Relaxed surfaces of MoSSe (P3m1)

Miller indices refer to the conventional cell with roughly a = 3.2 Å, c = 12.8 Å. A slab's termination, or an adsorbate's site, needn't be the most stable one. Unless it was free, the lattice is the bulk crystal's, which may come from another functional.

A (0001) slab (2 Mo, 2 S and 2 Se atoms), relaxed in r2SCAN+rVV10 with the first 2 atoms held:
6
Lattice="3.2403 0 0 -1.6202 2.8062 0 0 0 24.0461" pbc="T T F"
S 0 0 10.501
S 0 1.871 13.545
Se 0 0 7.29
Mo 1.62 0.935 8.98
Mo 0 0 15.067
Se 0 1.871 16.755

A (11-20) slab (16 Mo, 16 S and 16 Se atoms), relaxed in r2SCAN+rVV10:
48
Lattice="5.6125 0 0 0 12.7438 0 0 0 25.9212" pbc="T T F"
Se 1.89 4.614 7.076
Se 5.545 8.133 7.074
S 1.875 1.426 7.321
S 5.524 11.312 7.319
Mo 3.835 9.844 7.545
Mo 0.191 2.905 7.564
Mo 2.914 3.023 8.821
Se 4.696 4.766 8.831
Se 2.748 7.983 8.822
Mo 0.958 9.722 8.822
S 4.667 1.444 9.028
S 2.719 11.291 9.028
Se 1.913 4.724 10.437
Se 5.583 8.015 10.435
S 1.904 1.607 10.538
Mo 5.598 3.077 10.528
Mo 3.655 9.662 10.527
S 5.571 11.139 10.541
Se 4.715 4.805 12.141
Se 2.77 7.936 12.139
S 4.699 1.584 12.183
Mo 2.845 3.113 12.159
Mo 0.901 9.627 12.158
S 2.757 11.155 12.181
S 1.893 1.584 13.739
S 5.564 11.155 13.74
Mo 0.039 3.113 13.763
Se 1.908 4.805 13.78
Se 5.576 7.936 13.782
Mo 3.707 9.627 13.763
S 4.71 1.607 15.384
Mo 2.791 3.077 15.393
Mo 0.849 9.662 15.394
S 2.765 11.139 15.38
Se 4.719 4.724 15.484
Se 2.777 8.015 15.486
S 1.861 1.444 16.893
S 5.526 11.291 16.893
Mo 0.108 3.023 17.1
Se 1.89 4.766 17.09
Se 5.555 7.983 17.099
Mo 3.765 9.722 17.099
Mo 2.998 2.905 18.357
Mo 1.029 9.844 18.376
S 4.681 1.426 18.6
S 2.718 11.312 18.602
Se 4.697 4.614 18.845
Se 2.739 8.133 18.847

A (01-13) slab (20 Mo, 20 S and 20 Se atoms), relaxed in r2SCAN+rVV10 with the first 20 atoms held:
60
Lattice="6.4807 0 0 -1.6202 15.2734 0 0 0 26.2872" pbc="T T F"
S 1.62 4.878 11.973
S 4.861 4.878 11.973
Se 0 12.87 12.299
Se 3.24 12.87 12.299
Se 0 9.104 12.544
Se 3.24 9.104 12.544
Mo 1.62 7.178 12.695
Mo 4.861 7.178 12.695
Mo 1.62 0.038 12.928
Mo 4.861 0.038 12.928
S 0 1.823 12.87
S 3.24 1.823 12.87
S 0 6.424 14.314
S 3.24 6.424 14.314
Se 1.62 14.417 14.64
Se 4.861 14.417 14.64
Se 1.62 10.651 14.886
Se 4.861 10.651 14.886
Mo 0 8.725 15.037
Mo 3.24 8.725 15.037
Se 4.86 11.323 6.455
Se 1.62 11.44 6.646
S 0 2.825 6.685
Se 3.24 5.658 7.748
Se 0 5.968 7.85
Mo 1.391 3.951 8.178
Mo 5.09 3.951 8.178
Mo -0.196 12.347 8.17
Mo 3.436 12.347 8.17
S 1.62 14.05 8.195
S 4.86 14.238 8.201
S 3.24 3.226 9.603
Se 1.62 11.378 9.742
S 0 3.253 9.928
Se 4.86 11.298 9.905
Se 1.648 7.516 10.178
Se 4.833 7.514 10.177
Mo 3.24 5.568 10.346
Mo 0 5.605 10.353
S 1.624 0.278 10.546
S 4.857 0.278 10.546
Mo 1.62 13.785 10.6
Mo 4.86 13.781 10.595
S 1.598 3.41 15.079
S 4.883 3.412 15.078
Mo 3.241 1.602 15.246
Mo 0 1.589 15.277
S 1.61 7.961 16.652
S 4.87 7.963 16.654
Se 1.66 0.757 17.08
Se 4.82 0.765 17.082
Se 3.241 12.184 17.244
Mo 1.729 3.175 17.329
Mo 4.751 3.182 17.327
Mo 1.667 10.229 17.349
Mo 4.815 10.232 17.348
S 3.236 4.794 17.909
Se 0.001 11.377 18.69
S -0.001 3.308 18.859
S 3.24 9.466 18.894
